Relaxed surfaces of Y5In2O (Pnma)

Miller indices refer to the conventional cell with roughly a = 8.7 Å, b = 6.7 Å, c = 14.2 Å. A slab's termination, or an adsorbate's site, needn't be the most stable one. Unless it was free, the lattice is the bulk crystal's, which may come from another functional.

A (122) slab (32 In, 16 O and 80 Y atoms, net moment 21.2 μB), relaxed in r2SCAN+rVV10 with the first 55 atoms held:
128
Lattice="15.5494 0 0 -2.8042 18.3163 0 0 0 26.5311" pbc="T T F"
O 0.058 9.066 11.247
Y 10.472 6.327 11.549
In 10.893 12.704 11.51
Y 12.518 3.461 11.649
Y 9.052 15.497 11.585
In 3.291 1.089 11.748
Y -1.277 11 11.822
Y 0.107 1.854 11.858
In 11.066 0.439 11.973
Y 9.177 3.116 12.04
Y 2.284 10.141 11.981
Y 7.775 12.274 12.04
Y 5.49 14.723 11.99
In 7.288 5.793 12.107
Y 10.059 9.824 12.09
Y 13.265 14.406 12.099
Y 2.697 4.377 12.222
In -0.487 5.142 12.332
Y 1.277 13.548 12.258
Y 5.836 2.77 12.431
Y 6.498 9.05 12.495
Y 5.078 18.221 12.531
In 4.656 11.844 12.57
O -0.058 15.481 12.833
O 7.717 14.33 13.23
In 3.118 7.517 13.301
Y 1.939 16.828 13.359
Y 0 8.183 13.453
Y -1.402 17.341 13.453
Y 10.807 17.854 13.547
In 12.431 8.848 13.605
O 7.833 2.035 13.675
O 0.058 0.884 14.073
In 10.893 4.521 14.335
Y 9.052 7.315 14.411
Y 7.667 16.461 14.375
Y 9.713 13.595 14.475
Y 14.272 2.817 14.647
In 0.487 11.223 14.573
Y 12.853 11.988 14.683
Y 2.284 1.959 14.806
Y 5.49 6.541 14.815
In 8.261 10.572 14.798
Y 10.059 1.642 14.916
Y 7.775 4.091 14.865
Y 13.265 6.224 14.925
Y 6.373 13.249 14.865
In 4.484 15.926 14.933
Y -0.107 14.511 15.048
Y 1.277 5.365 15.084
In 12.258 15.276 15.158
Y 6.498 0.868 15.32
Y 3.032 12.904 15.256
In 4.656 3.661 15.396
Y 5.078 10.038 15.356
Y 1.233 15.341 7.71
Y 2.735 6.342 7.751
In 5.852 6.006 7.856
Y -1.977 15.953 7.913
Y 4.742 14.525 8.024
In -0.495 6.905 8.098
O 10.797 0.1 8.465
O 0.147 17.192 8.476
Y 12.083 5.332 8.702
Y 1.626 0.789 8.856
Y 10.595 2.172 9.015
In 13.809 2.443 8.98
Y 10.779 14.367 8.959
In 3.413 9.172 9.127
Y 0.275 9.951 9.1
Y 12.411 11.149 9.062
Y 9.047 11.225 9.068
Y 9.993 17.909 9.056
Y 8.379 4.794 9.201
In 10.748 8.331 9.162
Y 5.083 0.054 9.291
Y 4.141 3.514 9.274
Y 0.584 4.308 9.338
In 7.495 14.019 9.304
In -0.65 13.294 9.42
Y 6.435 17.273 9.352
Y 7.696 8.15 9.549
Y 2.64 12.489 9.5
Y 5.754 11.126 9.621
In 7.479 1.836 9.752
O 2.695 5.356 9.965
O 10.593 4.251 10.368
In 3.079 15.655 10.44
Y 4.663 6.63 10.605
Y 1.344 7.189 10.638
Y -0.015 16.325 10.634
Y 13.533 7.853 10.686
In 12.421 17.028 10.732
O 7.762 10.241 10.834
O -0.153 7.277 15.656
O 7.669 6.11 16.055
In 0.339 17.608 16.135
Y 1.9 8.587 16.237
Y 14.045 9.175 16.284
In 12.42 0.511 16.36
Y 10.833 9.72 16.452
Y 0.056 0.202 16.575
O 5.042 12.134 16.555
O 12.819 11.106 16.854
Y 7.606 8.163 17.169
In 8.15 14.565 17.151
In 0.573 3.293 17.347
Y 9.619 5.349 17.315
Y 12.644 3.577 17.357
In 8.24 2.405 17.546
Y -0.511 11.918 17.548
Y 11.554 12.974 17.476
Y 6.38 17.561 17.518
Y 7.359 11.626 17.631
Y 2.856 16.65 17.624
In 12.102 7.057 17.724
Y 10.607 16.319 17.692
Y 3.889 1.878 17.823
Y 6.356 4.953 17.841
Y 3.052 5.3 17.76
Y -0.369 6.389 17.788
In 4.636 8.029 17.789
Y 5.108 14.243 17.886
In 1.816 13.783 18.04
Y -1.446 15.547 18.013
O 12.595 17.031 18.148
Y 3.715 11.127 18.184
O 4.858 16.335 18.359

A (221) slab (32 In, 16 O and 80 Y atoms, net moment 18.9 μB), relaxed in r2SCAN+rVV10 with the first 51 atoms held:
128
Lattice="10.8876 0 0 4.0049 28.6407 0 0 0 25.3105" pbc="T T F"
Y 6.007 1.444 10.716
In 11.005 14.436 10.68
Y 8.01 15.764 10.716
In 5.014 17.092 10.751
O 3.77 0.678 10.949
Y 3.152 3.182 10.936
In 13.994 25.613 10.86
Y 12.091 11.521 10.979
Y 5.119 7.096 11.054
Y 3.454 14.239 11.147
Y 7.096 21.41 11.086
Y 5.482 28.565 11.114
In 6.548 12.963 11.171
Y 8.65 27.028 11.201
O 4.804 22.053 11.513
In 8.455 7.112 11.56
Y 10.598 20.983 11.585
Y 11.451 8.363 12.006
Y 13.454 22.684 12.006
Y 5.421 24.384 12.427
In 3.559 9.615 12.452
O 11.216 23.314 12.499
In 5.467 3.763 12.841
Y 7.37 18.339 12.811
Y 8.561 2.488 12.865
Y 10.538 16.802 12.898
Y 8.923 23.957 12.925
Y 10.811 5.206 13.033
Y 6.895 9.631 12.958
Y 8.863 13.545 13.076
O 8.245 16.049 13.063
In 12.913 19.754 13.152
Y 4.005 0.962 13.296
In 1.009 2.29 13.331
Y 6.007 15.283 13.296
In 11.005 28.275 13.261
In 9.989 10.812 13.44
O 3.77 14.517 13.529
Y 3.152 17.021 13.517
Y 5.119 20.935 13.634
Y 12.091 25.36 13.56
Y 3.091 6.609 13.667
Y 12.365 13.764 13.695
Y 14.342 28.078 13.728
Y 4.645 12.226 13.781
In 6.548 26.802 13.752
O 11.686 7.252 14.093
In 8.455 20.951 14.141
Y 6.593 6.181 14.166
Y 9.449 7.882 14.587
Y 11.451 22.202 14.587
In 9.408 4.714 7.76
Y 4.702 6.328 7.802
Y 1.826 4.301 7.888
Y 11.088 10.486 7.869
Y 3.716 17.442 7.861
Y 13.188 26.129 7.897
Y 8.036 1.806 8.006
Y 12.684 14.543 7.999
O 12.289 16.926 7.97
In 5.807 20.423 8.041
Y 11.775 19.304 8.107
In 0.137 0.261 8.23
Y 10.046 16.31 8.17
In 4.973 3.306 8.333
Y 7.071 17.761 8.297
In 3.079 11.869 8.428
O 7.871 15.378 8.413
Y 8.989 21.434 8.366
Y 7.364 7.844 8.536
Y 5.551 14.543 8.464
Y 3.506 0.587 8.613
In 10.436 27.599 8.645
Y 8.782 13.168 8.754
Y 5.722 26.201 8.847
Y 10.574 7.194 9.034
O 4.909 8.245 9.013
In 12.338 22.19 8.953
Y 2.668 8.784 9.328
Y 4.53 23.085 9.254
Y 5.428 10.507 9.769
O 11.313 9.471 9.906
In 7.789 24.139 9.995
Y 10.514 2.849 10.136
Y 7.373 4.524 10.095
In 9.398 18.603 10.187
Y 3.794 19.972 10.337
Y 10.957 24.577 10.259
O 8.227 2.149 10.402
Y 8.993 10.142 10.408
Y 12.575 17.245 10.431
In 2.006 5.938 10.589
Y 12.795 28.371 10.552
O 7.136 8.41 15.043
Y 1.502 9.548 14.973
In 3.644 23.239 15.089
Y 3.157 3.58 15.272
In 5.418 17.684 15.428
Y 10.534 18.976 15.45
Y 8.413 16.175 15.458
Y 9.035 27.222 15.52
O 4.11 1.477 15.564
Y 6.359 2.185 15.637
Y 4.831 9.049 15.582
In 8.938 4.924 15.699
In 6.953 13.425 15.664
In 11.616 15.949 15.735
Y 2.097 0.447 15.954
Y 10.242 2.233 16.002
Y 3.886 14.833 15.954
Y 6.966 23.311 16.035
In 9.976 24.474 16.017
Y 7.803 10.521 16.071
Y 4.476 26.141 16.087
O 14.725 28.518 16.057
In 2.82 11.911 16.224
Y 2.879 20.128 16.159
Y 1.001 6.344 16.29
Y 10.521 12.577 16.285
Y 12.411 27.935 16.269
O 11.644 20.675 16.423
In 4.355 6.134 16.561
Y 7.131 19.889 16.653
Y 7.393 7.352 17.168
Y 12.693 24.387 17.243
In 10.258 9.182 17.271
O 7.715 21.823 17.416
Y 9.893 21.691 17.484

A (203) slab (32 In, 16 O and 80 Y atoms, net moment 18.3 μB), relaxed in r2SCAN+rVV10 with the first 48 atoms held:
128
Lattice="6.6033 0 0 0 38.3034 0 0 0 28.0935" pbc="T T F"
Y 4.952 19.22 11.928
In 1.651 27.839 12.249
Y 3.323 4.747 12.326
Y 6.582 4.747 12.326
Y 0.021 33.405 12.251
Y 3.281 33.405 12.251
Y 1.651 16.429 12.404
Y 0 22.086 12.456
Y 3.302 22.086 12.456
Y 4.952 27.744 12.508
Y 0.021 1.122 12.586
Y 3.281 1.122 12.586
Y 3.323 10.767 12.661
Y 6.582 10.767 12.661
In 4.952 16.333 12.663
Y 1.651 24.953 12.984
Y 4.952 7.704 13.327
In 1.651 7.439 13.401
O 4.952 12.402 13.385
In 4.952 24.751 13.41
In 4.952 30.931 13.599
Y 1.651 30.49 13.765
O 4.952 5.337 14.013
Y 0 13.978 14.047
Y 3.302 13.978 14.047
O 1.651 22.619 14.08
Y 4.952 35.769 14.328
In 1.651 35.328 14.495
In 1.651 3.204 14.683
O 1.651 15.554 14.708
In 4.952 20.517 14.692
Y 1.651 20.251 14.767
Y 4.952 3.002 15.109
In 1.651 11.622 15.431
Y 0.021 17.188 15.433
Y 3.281 17.188 15.433
Y 3.323 26.833 15.507
Y 6.582 26.833 15.507
Y 1.651 0.212 15.585
Y 0 5.869 15.638
Y 3.302 5.869 15.638
Y 4.952 11.527 15.69
In 4.952 0.116 15.844
Y 0.021 23.209 15.768
Y 3.281 23.209 15.768
Y 3.323 32.853 15.843
Y 6.582 32.853 15.843
Y 1.651 8.736 16.166
Y 3.121 8.389 7.78
Y 4.953 29.503 8.057
In 4.794 14.485 8.188
O 4.964 37.386 8.152
Y 1.431 14.415 8.35
In 1.651 29.254 8.289
O 1.725 9.816 8.597
Y 6.536 11.138 8.838
Y 4.962 35.317 8.771
In 1.661 35.52 8.827
Y 1.652 32.533 9.11
Y 3.331 -0.003 9.177
Y 6.602 -0.002 9.169
In 1.958 5.836 9.224
Y 3.122 11.511 9.2
Y 3.353 20.902 9.259
Y 6.564 20.934 9.255
Y 5.164 5.946 9.476
Y 3.318 17.061 9.521
In 4.953 32.359 9.475
Y 6.502 17.158 9.558
Y 0.003 26.868 9.6
Y 3.298 26.868 9.601
Y 1.67 2.847 9.872
In 1.653 23.692 9.981
Y 4.951 23.903 10.183
O 4.953 28.54 10.242
In 4.972 2.733 10.299
In 4.811 9.064 10.455
Y 1.45 8.457 10.564
O 1.659 0.591 10.891
O 4.953 21.496 10.859
Y 0.001 30.179 10.863
Y 3.302 30.18 10.863
Y 5.003 13.677 11.088
In 1.635 13.269 11.308
In 1.647 19.411 11.493
O 1.651 31.793 11.451
In 4.959 36.766 11.546
Y 1.655 36.615 11.652
Y 4.956 29.643 16.442
In 1.657 29.493 16.548
In 4.948 8.545 16.6
O 4.953 34.466 16.643
In 4.936 14.687 16.786
Y 1.702 14.279 17.006
O 1.652 6.46 17.234
O 4.961 27.365 17.203
Y 0.001 36.079 17.231
Y 3.303 36.079 17.231
Y 4.751 19.499 17.529
In 1.509 18.892 17.639
In 1.67 25.222 17.794
Y 1.649 4.053 17.911
O 1.651 37.719 17.852
In 4.955 4.263 18.113
Y 4.971 25.109 18.221
Y 3.305 1.088 18.493
Y 6.6 1.088 18.493
Y 3.201 10.797 18.535
Y 0.016 10.894 18.572
Y 1.862 22.01 18.618
In 1.651 33.9 18.619
Y 3.262 7.022 18.839
Y 0.051 7.054 18.835
Y 6.423 16.445 18.894
In 5.26 22.12 18.869
Y 0.03 27.958 18.917
Y 3.3 27.958 18.925
Y 4.954 33.726 18.983
Y 3.234 16.818 19.255
In 4.963 30.739 19.267
Y 1.661 30.942 19.323
O 5.027 18.139 19.496
Y 4.733 13.541 19.744
In 4.953 37.005 19.805
In 1.493 13.471 19.905
O 1.663 28.873 19.942
Y 1.651 36.756 20.036
Y 6.422 19.566 20.314

A (102) slab (32 In, 16 O and 80 Y atoms, net moment 16 μB), relaxed in r2SCAN+rVV10 with the first 52 atoms held:
128
Lattice="13.2066 0 0 0 22.3143 0 0 0 26.2226" pbc="T T F"
In 4.952 17.799 11.449
In 11.556 17.799 11.449
Y 4.952 0.376 11.482
Y 11.556 0.376 11.482
Y 4.952 5.969 11.465
Y 11.556 5.969 11.465
Y 0 8.881 11.579
Y 3.302 8.881 11.579
Y 6.603 8.881 11.579
Y 9.905 8.881 11.579
Y 1.651 11.794 11.694
Y 8.254 11.794 11.694
Y 1.651 17.386 11.677
Y 8.254 17.386 11.677
In 1.651 22.278 11.71
In 8.254 22.278 11.71
In 4.952 11.655 12.144
In 11.556 11.655 12.144
Y 1.651 3.274 12.334
Y 8.254 3.274 12.334
In 4.952 3.217 12.604
In 11.556 3.217 12.604
O 1.651 9.64 13.111
O 8.254 9.64 13.111
Y 3.323 20.021 13.396
Y 6.582 20.021 13.396
Y 9.926 20.021 13.396
Y 13.186 20.021 13.396
Y 3.323 14.015 13.923
Y 6.582 14.015 13.923
Y 9.926 14.015 13.923
Y 13.186 14.015 13.923
O 4.952 21.742 13.88
O 11.556 21.742 13.88
In 4.952 7.647 14.017
In 11.556 7.647 14.017
Y 1.651 7.394 14.128
Y 8.254 7.394 14.128
Y 0 1.082 14.31
Y 3.302 1.082 14.31
Y 6.603 1.082 14.31
Y 9.905 1.082 14.31
Y 4.952 17.085 14.492
Y 11.556 17.085 14.492
In 1.651 16.833 14.604
In 8.254 16.833 14.604
O 1.651 2.737 14.74
O 8.254 2.737 14.74
Y 0.021 10.465 14.697
Y 3.281 10.465 14.697
Y 6.624 10.465 14.697
Y 9.884 10.465 14.697
O 8.254 2.721 8.301
Y 0 13.187 8.443
Y 3.301 13.187 8.443
In 4.936 0.6 8.473
Y 8.254 0.634 8.459
In 11.572 0.6 8.473
Y 6.606 13.161 8.469
Y 9.902 13.161 8.469
Y 1.651 0.6 8.576
Y 3.35 7.159 8.608
Y 13.158 7.159 8.608
Y 6.566 7.281 8.574
Y 9.942 7.281 8.574
O 4.951 14.927 8.68
O 11.557 14.927 8.68
Y 0 16.691 8.77
Y 3.301 16.691 8.77
Y 6.61 16.668 8.758
Y 9.899 16.668 8.758
In 1.651 10.1 8.92
In 8.254 10.143 8.917
Y 4.921 10.246 8.977
Y 11.587 10.246 8.977
Y 6.566 3.609 9.241
Y 9.942 3.609 9.241
O 8.254 18.228 9.393
O 1.651 18.252 9.381
Y 3.35 3.412 9.461
Y 13.158 3.412 9.461
Y 0.068 20.044 9.82
Y 3.234 20.044 9.82
Y 6.66 20.019 9.808
Y 9.848 20.019 9.808
O 4.962 8.03 10.111
O 11.546 8.03 10.111
In 1.651 14.596 10.702
In 8.254 14.597 10.715
In 8.254 6.077 11.003
Y 4.95 14.698 11.036
Y 11.558 14.698 11.036
In 1.651 6.076 11.064
Y 3.317 4.522 14.947
Y 6.579 4.52 14.942
Y 9.929 4.52 14.942
Y 13.191 4.522 14.947
O 4.971 14.8 15.546
O 11.537 14.8 15.546
In 1.651 21.452 16.035
In 8.254 21.5 16.04
Y 4.939 21.289 16.379
Y 11.569 21.289 16.379
In 1.651 12.687 16.451
In 8.254 12.694 16.458
In 4.951 2.405 16.717
In 11.558 2.405 16.717
Y 4.95 12.626 16.804
Y 11.558 12.626 16.804
Y 1.651 2.34 17.02
Y 8.254 2.353 17.017
Y 8.254 18.721 17.025
In 4.952 9.437 17.127
In 11.556 9.437 17.127
Y 6.601 15.569 17.052
Y 9.907 15.569 17.052
In 1.651 5.887 17.163
In 8.254 5.889 17.156
Y 4.956 6.43 17.242
Y 11.552 6.43 17.242
Y 0.004 15.582 17.159
Y 3.297 15.582 17.159
Y 1.651 18.606 17.189
In 5 18.373 17.263
In 11.509 18.373 17.263
Y 1.651 9.04 17.424
Y 8.254 9.035 17.429
O 1.651 16.623 18.04

A (110) slab (16 In, 8 O and 40 Y atoms, net moment 8.4 μB), relaxed in r2SCAN+rVV10 with the first 28 atoms held:
64
Lattice="10.8876 0 0 0 14.0777 0 0 0 25.2494" pbc="T T F"
Y 8.561 1.42 10.608
Y 3.091 5.618 10.642
O 0.799 6.329 10.943
In 1.009 1.312 11.103
Y 6.593 5.29 11.21
Y 4.005 0 11.312
Y 9.449 7.039 11.312
Y 1.416 8.788 11.414
In 7.001 12.766 11.521
O 7.211 7.749 11.682
Y 4.918 8.459 11.983
Y 10.337 12.657 12.016
Y 8.086 9.954 12.349
In 2.543 11.408 12.273
Y 3.365 2.916 12.9
In 8.908 4.369 12.976
Y 1.114 5.618 13.234
Y 6.533 1.42 13.267
O 4.24 0.71 13.568
In 4.451 5.727 13.728
Y 10.035 1.749 13.835
Y 2.002 0 13.937
Y 7.446 7.039 13.937
Y 4.858 12.329 14.039
In 10.442 8.351 14.146
O 10.652 13.368 14.307
Y 2.89 8.459 14.641
Y 8.36 12.657 14.608
Y 7.759 2.779 7.698
In 1.81 4.237 7.797
Y 5.049 5.026 7.993
Y 10.647 1.231 8.051
O 8.173 0.58 8.415
Y 5.926 0.003 8.596
Y 3.041 1.676 8.593
In 8.432 5.641 8.635
Y 0.661 7.064 8.622
Y 8.705 12.394 8.858
In 3.836 8.165 9.024
O 3.846 13.231 9.131
Y 1.605 12.482 9.249
Y 7.037 8.36 9.356
In 10.002 9.779 9.681
Y 4.782 11.125 9.83
Y 10.772 4.104 10.197
In 5.433 2.649 10.292
In 6.018 9.687 14.957
Y 0.679 11.143 15.053
Y 6.67 4.087 15.419
In 1.449 2.741 15.568
Y 4.414 1.321 15.893
Y 9.846 5.443 16.001
O 7.606 6.193 16.118
In 7.615 1.127 16.225
Y 2.746 5.355 16.392
Y 10.79 0.026 16.627
In 3.019 12.68 16.615
Y 5.525 7.042 16.653
Y 8.41 8.715 16.656
O 3.278 7.619 16.835
Y 0.804 8.269 17.198
Y 6.402 12.065 17.256
In 9.641 11.276 17.452
Y 3.692 9.818 17.551

A (101) slab (16 In, 8 O and 40 Y atoms, net moment 9.3 μB), relaxed in r2SCAN+rVV10 with the first 28 atoms held:
64
Lattice="6.6033 0 0 0 16.5263 0 0 0 30.048" pbc="T T F"
Y 4.952 13.066 12.121
In 1.651 12.601 12.2
Y 3.323 9.914 13.046
Y 6.582 9.914 13.046
In 1.651 6.505 13.132
Y 4.952 6.78 13.11
O 4.952 4.325 13.327
In 1.651 2.103 13.574
Y 1.651 15.519 13.884
Y 4.952 1.823 13.954
O 4.952 11.378 14.071
In 4.952 15.375 14.119
Y 0 4.534 15.024
Y 3.302 4.534 15.024
Y 0 12.798 15.024
Y 3.302 12.798 15.024
In 1.651 10.22 15.929
O 1.651 14.217 15.977
Y 1.651 7.246 16.094
Y 4.952 10.076 16.164
In 4.952 6.966 16.474
O 1.651 4.744 16.721
Y 1.651 2.289 16.938
In 4.952 2.564 16.916
Y 0.021 15.681 17.002
Y 3.281 15.681 17.002
In 4.952 12.994 17.848
Y 1.651 12.529 17.927
Y 3.15 8.423 7.804
Y 4.327 0.022 8.009
Y 1.658 2.309 8.693
In 2.057 5.553 8.702
O 2.357 0.13 8.834
O 1.777 9.703 8.865
Y 5.33 5.76 8.988
In 5.042 13.93 9.191
In 5.056 2.599 9.313
Y 0.007 11.01 9.411
Y 1.691 14.559 9.495
Y 3.197 11.253 9.763
Y 1.497 7.966 10.514
In 4.857 8.621 10.543
Y 6.322 0.176 11.23
Y 3.167 0.609 11.186
Y 3.366 4.204 11.485
Y 0.061 3.989 11.621
Y 3.363 5.08 18.427
Y 0.065 4.865 18.563
Y 3.021 8.893 18.818
Y 6.469 8.46 18.862
In 1.555 0.448 19.505
Y 4.799 1.103 19.534
Y 6.499 14.342 20.285
Y 4.993 11.036 20.553
Y 3.308 14.585 20.637
In 1.754 6.47 20.735
In 1.74 11.665 20.857
Y 2.028 3.309 21.06
O 5.659 8.938 21.214
O 5.079 15.892 21.183
In 5.359 3.516 21.346
Y 4.96 6.76 21.355
Y 1.025 9.047 22.039
Y 6.451 0.646 22.244

A (112) slab (24 In, 12 O and 60 Y atoms, net moment 14.3 μB), relaxed in r2SCAN+rVV10 with the first 34 atoms held:
96
Lattice="10.8876 0 0 -2.8779 17.5624 0 0 0 27.678" pbc="T T F"
Y 2.04 15.797 11.611
Y 3.928 10.203 11.858
Y 1.477 3.169 12.017
O 3.77 3.918 12.2
Y 6.007 4.709 12.329
Y 4.568 13.49 12.329
O 8.245 5.499 12.457
Y -0.35 6.248 12.641
Y 5.208 16.776 12.799
Y 7.096 11.183 13.046
Y 7.37 7.666 13.241
Y 3.152 6.171 13.293
Y -0.289 10.579 13.306
In 7.564 14.417 13.28
In 2.543 0.424 13.607
O 4.804 11.572 13.712
Y 0.013 14.208 13.742
In 7.001 1.963 13.816
Y 10.337 1.58 14.148
In 2.026 8.785 14.17
Y 4.005 3.139 14.433
Y 2.566 11.92 14.433
Y 8.561 4.698 14.718
In 3.106 15.055 14.695
In 1.009 4.316 15.05
Y 5.119 9.633 15.124
O 0.328 12.269 15.154
In 5.467 5.854 15.259
Y 4.858 0.107 15.573
In 8.455 9.424 15.585
Y 5.421 13.261 15.56
Y -2.238 16.175 15.625
Y -1.964 12.658 15.82
Y -0.077 7.064 16.067
Y 6.038 6.524 7.746
Y 8.111 13.044 7.866
Y -2.294 16.41 7.934
Y -0.562 7.652 8.134
O 8.022 7.323 8.188
Y 3.616 9.295 8.451
O 1.38 8.853 8.568
Y 1.522 1.99 8.939
Y 0.147 14.31 8.941
In 0.834 17.245 9.043
Y 7.327 9.36 9.107
Y 0.282 10.782 9.052
Y 3.578 13.761 9.119
In 6.359 3.674 9.295
Y 4.074 17.38 9.434
O -2.114 14.651 9.544
In 0.282 5.03 9.714
In 5.911 11.915 9.922
Y 3.501 4.845 9.999
Y 8.187 6.188 10.209
Y 6.538 14.994 10.207
In 9.987 0.528 10.298
Y 1.636 8.023 10.746
In 5.083 7.49 10.787
O 4.273 15.405 10.811
Y -1.806 12.742 11.001
In -1.402 8.96 11.102
Y 4.622 1.78 11.299
Y 8.79 3.111 11.303
Y -1.49 16.367 11.32
In 1.563 12.527 11.354
Y 5.489 17.512 16.16
O 10.612 0.733 16.453
Y 0.505 10.292 16.549
Y 1.955 1.572 16.556
O 4.238 2.347 16.658
Y 6.46 3.307 16.937
Y 2.984 7.885 17.069
Y 1.211 13.535 17.107
Y 9.997 2.974 17.413
Y 3.283 4.534 17.493
In 3.576 11.094 17.459
Y 6.43 7.473 17.616
O 0.703 8.31 17.929
In 0.116 16.413 17.86
In 8.764 5.643 18
Y 6.996 11.208 18.027
In 6.524 14.772 17.959
Y 3.441 15.857 18.241
Y 10.672 0.033 18.757
Y 4.37 1.516 18.85
Y 9.27 8.69 18.833
In 7.527 1.12 18.861
In -0.783 11.653 18.938
O 7.034 9.16 19.033
Y 0.8 6.215 19.267
Y -1.679 14.402 19.268
In 1.445 2.883 19.367
Y 1.588 9.711 19.638
In 3.841 6.803 19.733
Y 4.476 12.964 19.708
Y 5.099 9.503 20.023
